Relaxed point defects in Bi2Ge3O9 (P63/m)

Each is one defect in a periodic cell, named by the atoms that it adds and removes. Nearby atoms may have rearranged, and its site needn't be the most stable one. Unless it was free, the lattice is the bulk crystal's, which may come from another functional.

Ni in place of one Ge atom (Bi12Ge17NiO54, charge +2), loosely relaxed in r2SCAN:
84
Lattice="0 0 9.9035 10.5022 6.0635 0 0 12.1269 0" pbc="T T T"
Bi 0.003 4.118 0.27
Bi 3.514 9.943 0.328
Bi 7.308 16.227 0.322
O 2.669 4.017 0.704
O 6.019 6.343 0.77
O 1.979 7.842 0.936
O 5.844 9.371 1.071
O 9.887 12.57 1.075
O 9.787 15.595 1.104
O 8.409 8.177 1.173
O 1.212 1.366 1.277
O 4.505 14.491 1.518
O 7.33 13.776 2.082
O 8.086 10.952 2.207
O 5.243 11.75 2.223
O 0.294 1.727 2.255
O 8.758 5.533 2.329
Ge 3.243 3.99 2.391
Ge 5.325 6.441 2.378
Ge 6.423 10.392 2.383
Ge 8.7 12.628 2.37
Ge 2.267 7.125 2.537
Ge 5.597 13.465 2.482
Ge 8.452 7.239 2.637
Ge 10.169 16.552 2.552
O 4.014 7.556 2.712
O 1.258 11.26 2.673
O 4.833 4.765 2.818
O 2.084 5.376 2.881
Ni 1.793 13.036 2.957
O 6.72 6.953 3.391
O 2.559 2.702 3.472
O 1.598 8.192 3.764
O 9.475 12.632 3.947
O 6.14 9.784 4.01
O 9.579 15.712 4.007
O 8.929 8.128 4.08
O 2.882 12.394 4.1
O 5.487 14.002 4.155
Bi 0.003 4.011 4.621
Bi 3.491 10.074 4.653
Bi 7.102 16.06 4.69
Bi 10.477 14.127 5.187
Bi 7.093 8.345 5.295
Bi 3.713 13.924 5.372
O 1.051 2.584 5.87
O 0.835 5.506 5.924
O 7.733 5.607 5.919
O 4.538 8.627 5.935
O 8.74 9.975 5.943
O 5.329 3.866 5.996
O 1.849 9.897 6.011
O 4.291 11.667 6.033
O 8.023 14.682 6.006
Ge 8.766 5.641 7.334
O 9.375 7.326 7.339
O 10.059 16.571 7.335
Ge 0.568 1.783 7.36
Ge 1.744 5.529 7.418
O 5.228 6.445 7.449
O 2.373 7.201 7.386
Ge 4.033 7.787 7.381
Ge 1.323 10.774 7.439
O 1.696 12.515 7.412
Ge 4.902 4.719 7.458
O 6.528 10.446 7.458
Ge 8.295 10.777 7.461
Ge 5.206 11.635 7.549
O 8.676 12.49 7.468
O 5.85 13.322 7.542
Ge 7.544 13.871 7.489
O 3.116 4.372 7.594
O 1.061 2.72 8.773
O 0.71 5.608 8.831
O 7.854 5.62 8.849
O 5.351 3.842 8.943
O 4.472 8.621 8.867
O 1.748 9.941 8.927
O 8.778 9.918 8.907
O 8.087 14.716 8.921
O 4.24 11.589 9.001
Bi 3.52 2.534 9.393
Bi 6.885 8.039 9.564
Bi 0.177 8.059 9.644

Ni in place of one Ge atom (Bi12Ge17NiO54, charge +4), loosely relaxed in r2SCAN:
84
Lattice="0 0 9.9035 10.5022 6.0635 0 0 12.1269 0" pbc="T T T"
Bi 0.023 4.035 0.228
Bi 7.17 4.144 0.293
Bi 3.561 9.942 0.305
O 2.545 3.841 0.692
O 9.687 12.506 0.918
O 6.21 6.425 0.964
O 1.769 7.988 1.035
O 8.592 8.426 1.043
O 5.926 9.495 0.981
O 9.655 15.629 1.012
O 4.518 14.351 1.426
O 1.799 12.059 1.662
O 7.31 13.755 2.046
O 8.916 5.829 2.245
O 0.432 2.067 2.328
Ge 3.11 4.068 2.348
Ge 9.236 7.567 2.424
Ge 6.415 10.357 2.442
O 5.228 11.7 2.36
Ge 8.668 12.626 2.354
Ge 9.991 16.567 2.439
Ge 5.31 6.4 2.481
Ge 2.244 7.186 2.546
O 3.993 7.569 2.497
O 8.074 10.949 2.544
Ge 5.591 13.427 2.47
O 4.747 4.689 2.625
O 1.223 11.267 2.688
O 1.992 5.435 2.814
Ni 1.803 1.131 3.068
O 2.653 2.729 3.482
O 9.656 12.759 3.803
O 6.339 6.472 3.906
O 1.748 8.227 3.889
O 5.95 9.505 3.914
O 8.772 8.221 3.995
O 9.606 15.826 3.972
O 2.956 12.467 4.118
O 5.54 14.047 4.129
Bi 10.327 10.113 4.636
Bi 3.549 10.11 4.694
Bi 7.052 16.185 4.669
Bi 0.003 8.13 5.177
Bi 6.981 8.076 5.224
Bi 3.866 13.92 5.423
O 0.948 2.683 5.889
O 0.672 5.62 5.931
O 8.569 10.073 5.86
O 8.031 14.716 5.941
O 5.317 3.845 5.992
O 7.731 5.618 5.987
O 4.561 8.713 6
O 1.83 9.939 5.991
O 4.37 11.698 6.04
Ge 0.551 1.784 7.348
O 2.341 7.263 7.306
O 1.694 12.523 7.347
Ge 4.805 4.747 7.408
Ge 1.692 5.597 7.366
Ge 8.774 5.636 7.398
O 5.196 6.453 7.357
O 9.368 7.316 7.351
Ge 4.012 7.801 7.397
Ge 1.318 10.791 7.448
Ge 8.267 10.814 7.432
Ge 7.536 13.922 7.435
O 10.056 16.555 7.4
O 3.034 4.412 7.477
O 8.653 12.534 7.499
O 5.827 13.384 7.522
Ge 5.223 11.677 7.602
O 6.52 10.493 7.673
O 8.901 9.856 8.746
O 1.077 2.623 8.818
O 5.251 3.909 8.926
O 0.756 5.665 8.856
O 7.825 5.672 8.892
O 4.479 8.542 8.921
O 1.769 9.907 8.914
O 8.035 14.811 8.863
O 4.167 11.636 8.998
Bi 3.549 2.426 9.382
Bi 0.083 8.007 9.601
Bi 6.947 8.055 9.59

Ni in place of one Ge atom (Bi12Ge17NiO54, charge -3, atomic moments summing to 1.1 μB), loosely relaxed in r2SCAN:
84
Lattice="0 0 9.9035 10.5022 6.0635 0 0 12.1269 0" pbc="T T T"
Bi 7.017 4.051 0.311
Bi 0.046 3.957 0.398
Bi 3.31 10.321 0.401
O 2.438 12.431 0.627
O 2.543 3.503 0.92
O 6.199 6.48 0.989
O 1.762 8.085 0.973
O 8.659 8.229 1.041
O 6.034 9.575 0.973
O 9.703 12.619 1.021
O 5.129 14.203 0.999
O 9.631 15.599 1.04
O 0.523 2.183 2.361
O 9.139 5.731 2.435
Ge 2.966 4.184 2.478
O 4.657 4.768 2.508
O 1.837 5.595 2.508
Ge 5.28 6.451 2.482
Ge 2.211 7.33 2.484
Ge 9.444 7.49 2.461
O 3.975 7.634 2.505
Ge 6.501 10.344 2.461
O 1.52 10.588 2.486
O 8.164 10.939 2.488
O 5.308 11.692 2.514
Ni 1.788 12.647 2.457
Ge 8.756 12.633 2.485
Ge 5.619 13.442 2.489
O 7.398 13.771 2.472
Ge 10.282 16.45 2.473
O 6.272 6.466 3.928
O 6.074 9.469 3.897
O 9.614 15.619 3.913
O 2.528 3.446 4.003
O 1.738 8.102 3.978
O 8.796 8.163 3.984
O 9.684 12.623 3.964
O 5.162 14.206 3.99
O 2.465 12.447 4.288
Bi 3.309 10.336 4.527
Bi 0.037 4.007 4.589
Bi 6.985 16.154 4.641
Bi 0.006 8.106 5.243
Bi 7.013 8.086 5.216
Bi 3.387 14.003 5.31
O 7.752 5.58 5.946
O 4.434 8.773 5.939
O 1.71 9.98 5.947
O 8.776 9.991 5.932
O 4.316 11.699 5.947
O 0.947 2.618 5.988
O 5.317 3.994 5.959
O 0.778 5.581 5.961
O 7.979 14.727 5.962
Ge 0.452 1.774 7.43
Ge 4.823 4.807 7.428
Ge 1.724 5.644 7.439
Ge 8.677 5.597 7.422
O 5.163 6.543 7.427
O 2.337 7.326 7.421
O 9.28 7.285 7.389
Ge 4.015 7.959 7.42
Ge 1.248 10.793 7.421
Ge 8.343 10.778 7.436
Ge 5.244 11.639 7.422
O 1.604 12.524 7.402
O 5.874 13.326 7.45
Ge 7.534 13.899 7.443
O 9.988 16.544 7.408
O 3.064 4.48 7.453
O 6.571 10.475 7.463
O 8.685 12.521 7.455
O 0.939 2.543 8.918
O 5.375 3.977 8.864
O 0.78 5.565 8.911
O 7.802 5.601 8.93
O 4.426 8.753 8.919
O 8.816 9.927 8.885
O 1.703 9.967 8.889
O 4.264 11.686 8.862
O 8 14.732 8.914
Bi 3.375 14.003 9.546
Bi 0.017 8.075 9.619
Bi 6.951 8.114 9.619

Ni in place of one Ge atom (Bi12Ge17NiO54, charge -1, atomic moments summing to 2.8 μB), loosely relaxed in r2SCAN:
84
Lattice="0 0 9.9035 10.5022 6.0635 0 0 12.1269 0" pbc="T T T"
Bi 0.013 4.006 0.313
Bi 3.428 10.183 0.344
Bi 7.021 16.178 0.306
O 2.754 12.529 0.93
O 2.538 3.453 0.986
O 6.207 6.519 0.993
O 1.732 8.172 0.998
O 8.664 8.229 1.027
O 6.014 9.557 0.987
O 9.739 12.583 1.007
O 5.223 14.268 1.005
O 9.545 15.577 1.022
O 0.457 1.733 2.438
Ge 2.996 4.248 2.477
O 4.675 4.818 2.489
O 1.845 5.629 2.49
O 8.9 5.656 2.454
Ge 5.28 6.506 2.479
Ge 2.197 7.367 2.479
Ge 9.239 7.398 2.472
O 3.961 7.679 2.489
Ge 6.504 10.345 2.468
O 1.273 10.85 2.474
O 8.181 10.906 2.481
O 5.348 11.719 2.492
Ge 8.791 12.593 2.476
Ni 1.831 12.67 2.475
Ge 5.701 13.452 2.478
O 7.468 13.767 2.466
Ge 10.095 16.429 2.473
O 2.531 3.425 3.948
O 6.238 6.511 3.945
O 6.027 9.507 3.924
O 9.54 15.591 3.931
O 1.721 8.184 3.951
O 8.722 8.188 3.963
O 2.74 12.528 4.028
O 9.729 12.59 3.952
O 5.233 14.261 3.958
Bi 0.007 4.019 4.642
Bi 7.004 4.045 4.646
Bi 3.432 10.184 4.603
Bi 6.982 8.093 5.237
Bi 10.487 14.163 5.233
Bi 3.494 14.087 5.263
O 1.744 9.995 5.946
O 8.77 9.993 5.942
O 0.971 2.608 5.966
O 5.29 3.958 5.95
O 0.769 5.579 5.954
O 7.748 5.601 5.957
O 4.433 8.714 5.951
O 4.288 11.663 5.95
O 7.969 14.729 5.959
Ge 0.49 1.778 7.427
O 3.049 4.447 7.449
Ge 4.812 4.768 7.426
Ge 1.714 5.607 7.429
Ge 8.697 5.61 7.424
O 5.145 6.509 7.431
O 2.306 7.299 7.428
O 9.314 7.292 7.403
Ge 3.984 7.889 7.427
O 6.55 10.475 7.448
Ge 1.274 10.804 7.423
Ge 8.317 10.798 7.429
Ge 5.222 11.642 7.427
O 1.646 12.532 7.41
O 8.664 12.534 7.44
O 5.837 13.331 7.437
Ge 7.505 13.906 7.434
O 10.012 16.554 7.413
O 0.964 2.56 8.918
O 5.328 3.942 8.879
O 0.763 5.567 8.899
O 7.783 5.611 8.914
O 4.429 8.707 8.909
O 1.734 9.997 8.905
O 8.796 9.961 8.887
O 4.257 11.658 8.883
O 7.982 14.729 8.905
Bi 6.959 8.101 9.612
Bi 3.491 14.091 9.593
Bi 10.492 14.152 9.622

Ni in place of one Ge atom (Bi12Ge17NiO54, charge +1, atomic moments summing to 1 μB), loosely relaxed in r2SCAN:
84
Lattice="0 0 9.9035 10.5022 6.0635 0 0 12.1269 0" pbc="T T T"
Bi 3.498 10.018 0.312
Bi 10.481 10.109 0.262
Bi 7.244 16.243 0.351
O 2.584 3.892 0.738
O 5.958 9.525 0.93
O 9.694 12.543 0.931
O 6.186 6.457 0.958
O 1.802 7.953 0.95
O 8.581 8.337 1.059
O 9.578 15.52 1.068
O 4.503 14.305 1.461
O 1.571 11.976 1.775
O 7.28 13.737 2.076
O 0.47 2.157 2.27
O 9.105 5.766 2.257
Ge 3.093 4.17 2.411
Ge 9.333 7.516 2.409
Ge 6.461 10.326 2.41
O 5.258 11.663 2.395
Ge 8.675 12.641 2.356
Ge 5.325 6.462 2.491
Ge 2.228 7.266 2.516
O 3.99 7.621 2.543
O 1.399 10.734 2.543
O 8.114 10.942 2.46
Ge 5.566 13.398 2.527
Ge 10.112 16.443 2.474
O 4.746 4.76 2.643
Ni 1.952 1.305 2.795
O 1.964 5.531 2.81
O 2.609 2.933 3.592
O 1.658 8.274 3.836
O 9.596 12.749 3.841
O 6.389 6.499 3.881
O 6.049 9.458 3.868
O 8.873 8.138 3.998
O 2.936 12.522 3.951
O 9.542 15.759 3.989
O 5.474 14.04 4.166
Bi 3.504 10.105 4.621
Bi 10.416 10.112 4.626
Bi 7.011 16.164 4.68
Bi 7.055 8.085 5.206
Bi 10.465 14.189 5.196
Bi 3.693 13.917 5.38
O 8.639 10.099 5.849
O 0.776 5.621 5.89
O 4.51 8.641 5.92
O 0.971 2.731 5.98
O 5.277 3.914 5.997
O 7.685 5.569 6.044
O 1.839 9.937 5.978
O 4.298 11.678 6.028
O 7.973 14.698 5.956
O 9.369 7.295 7.34
O 1.683 12.534 7.311
Ge 0.544 1.796 7.398
Ge 1.696 5.596 7.38
Ge 8.769 5.613 7.41
O 2.342 7.266 7.38
Ge 4.009 7.841 7.389
Ge 1.326 10.797 7.418
Ge 8.262 10.805 7.413
Ge 7.499 13.915 7.446
O 10.064 16.547 7.35
Ge 4.824 4.763 7.451
O 5.186 6.48 7.495
O 8.629 12.532 7.512
O 5.802 13.377 7.545
O 3.051 4.429 7.556
O 6.5 10.508 7.567
Ge 5.18 11.68 7.564
O 0.702 5.611 8.818
O 8.85 9.86 8.758
O 1.045 2.558 8.91
O 4.45 8.681 8.863
O 1.745 9.994 8.92
O 8.007 14.798 8.872
O 5.284 3.909 8.958
O 7.909 5.637 8.952
O 4.18 11.686 9.002
Bi 3.565 2.463 9.421
Bi 0.061 8.008 9.574
Bi 6.957 8.061 9.581

Ni in place of one Ge atom (Bi12Ge17NiO54, charge +3, atomic moments summing to 0.9 μB), loosely relaxed in r2SCAN:
84
Lattice="0 0 9.9035 10.5022 6.0635 0 0 12.1269 0" pbc="T T T"
Bi 0.006 4.176 0.257
Bi 3.524 9.948 0.347
Bi 7.306 16.253 0.333
O 2.648 3.962 0.684
O 6.032 6.349 0.79
O 1.62 1.217 1.027
O 1.878 7.869 1.03
O 9.77 12.509 0.975
O 5.864 9.402 1.086
O 8.395 8.151 1.243
O 9.746 15.551 1.159
O 4.576 14.455 1.436
O 0.598 1.686 1.662
O 7.345 13.767 2.143
O 8.799 5.556 2.337
O 5.222 11.728 2.303
Ge 3.188 4.003 2.374
Ge 5.272 6.407 2.367
Ge 6.42 10.382 2.441
O 8.09 10.937 2.369
Ge 8.71 12.617 2.383
O 1.277 11.256 2.49
Ge 5.604 13.455 2.473
Ge 2.247 7.142 2.597
Ge 10.176 16.548 2.561
Ge 8.281 7.196 2.697
O 4 7.557 2.687
O 4.786 4.729 2.786
O 2.053 5.376 2.881
Ni 1.836 13.003 2.88
O 2.526 2.659 3.398
O 6.641 6.845 3.45
O 1.71 8.19 3.905
O 9.611 12.695 3.884
O 6.105 9.703 4.034
O 8.882 8.103 4.085
O 5.414 14.01 4.134
O 9.65 15.777 4.065
O 2.659 12.384 4.233
Bi 10.477 10.076 4.641
Bi 3.488 10.065 4.685
Bi 7.103 16.064 4.698
Bi 0 8.098 5.232
Bi 7.107 8.369 5.387
Bi 3.695 13.931 5.399
O 1.031 2.568 5.844
O 7.707 5.594 5.947
O 5.319 3.873 5.977
O 0.783 5.493 5.953
O 4.548 8.719 6.006
O 1.859 9.919 6.046
O 8.711 9.985 5.972
O 4.308 11.733 6.026
O 8.005 14.657 5.995
Ge 8.762 5.644 7.348
O 2.365 7.22 7.329
O 9.362 7.334 7.332
O 10.057 16.573 7.339
Ge 0.555 1.795 7.359
Ge 4.907 4.764 7.419
Ge 1.748 5.546 7.41
O 5.236 6.484 7.403
Ge 4.019 7.812 7.406
O 6.515 10.469 7.48
Ge 1.316 10.791 7.471
Ge 8.277 10.804 7.494
O 1.686 12.53 7.466
O 8.679 12.507 7.496
Ge 7.544 13.889 7.505
O 3.128 4.409 7.562
Ge 5.196 11.662 7.563
O 5.849 13.345 7.618
O 1.037 2.777 8.74
O 0.741 5.662 8.845
O 5.361 3.903 8.923
O 7.873 5.644 8.875
O 4.455 8.573 8.929
O 8.772 9.933 8.931
O 8.094 14.761 8.915
O 1.743 9.937 8.952
O 4.216 11.584 9.005
Bi 3.619 2.545 9.348
Bi 6.899 8.054 9.595
Bi 0.147 8.068 9.653

Ni in place of one Ge atom (Bi12Ge17NiO54, charge -4), loosely relaxed in r2SCAN:
84
Lattice="0 0 9.9035 10.5022 6.0635 0 0 12.1269 0" pbc="T T T"
Bi 3.297 10.183 0.317
Bi 0.208 4.007 0.441
Bi 6.863 3.975 0.364
O 3.027 12.417 0.635
O 6.107 9.802 0.749
O 2.577 3.567 0.971
O 1.61 8.137 1.044
O 8.607 8.436 1.002
O 9.429 12.621 0.996
O 5.206 14.31 0.986
O 6.277 6.601 1.13
O 9.523 15.59 1.127
O 9.387 5.937 2.073
O 0.423 2.604 2.318
O 4.628 4.974 2.437
Ge 9.481 7.676 2.36
Ge 6.56 10.13 2.418
O 1.535 10.823 2.405
Ni 2.879 12.547 2.437
Ge 10.308 16.564 2.412
Ge 3.006 4.294 2.531
O 1.771 5.625 2.52
Ge 2.136 7.367 2.518
O 3.892 7.714 2.538
Ge 8.525 12.585 2.512
Ge 5.336 6.686 2.611
O 8.197 10.806 2.638
Ge 5.145 13.267 2.552
O 7.068 13.565 2.573
O 5.419 11.38 2.935
O 6.294 8.616 3.31
O 9.632 12.78 3.869
O 9.627 15.866 3.922
O 1.679 8.169 4.002
O 2.574 3.571 4.078
O 6.176 6.202 4.095
O 9.009 7.915 4.065
O 5.11 14.343 4.057
O 2.501 12.617 4.236
Bi 3.243 10.543 4.466
Bi 0.012 4.098 4.621
Bi 6.871 15.905 4.663
Bi 7.219 7.756 5.192
Bi 10.414 14.288 5.201
Bi 3.425 2.004 5.413
O 8.539 10.175 5.633
O 4.57 11.82 5.668
O 7.771 5.48 5.929
O 0.62 5.748 6.02
O 1.751 10.171 6.014
O 7.804 14.433 5.984
O 0.83 2.816 6.148
O 5.398 3.793 6.219
O 4.654 9.296 6.353
O 5.176 6.603 7.079
O 2.424 7.477 7.135
Ge 5.152 11.141 7.202
O 3.034 4.637 7.266
Ge 8.399 10.686 7.303
Ge 4.794 4.897 7.434
Ge 1.717 5.832 7.391
O 9.147 7.268 7.404
Ge 4.09 8.024 7.438
O 1.39 12.689 7.422
Ge 8.652 5.538 7.452
Ge 1.277 10.935 7.523
Ge 7.335 13.665 7.519
O 9.998 16.54 7.454
Ge 0.227 2.025 7.605
O 6.69 10.301 7.719
O 8.628 12.413 7.652
O 5.757 12.902 7.719
O 9.489 9.705 8.281
O 3.766 11.091 8.286
O 7.636 5.517 8.878
O 7.759 14.71 8.877
O 5.105 4.237 9.033
O 1.018 5.789 8.989
O 1.492 10.042 9.046
O 4.415 8.339 9.124
O 1.019 2.414 9.155
Bi 3.522 2.08 9.523
Bi 6.863 8.076 9.604
Bi 10.361 14.139 9.674
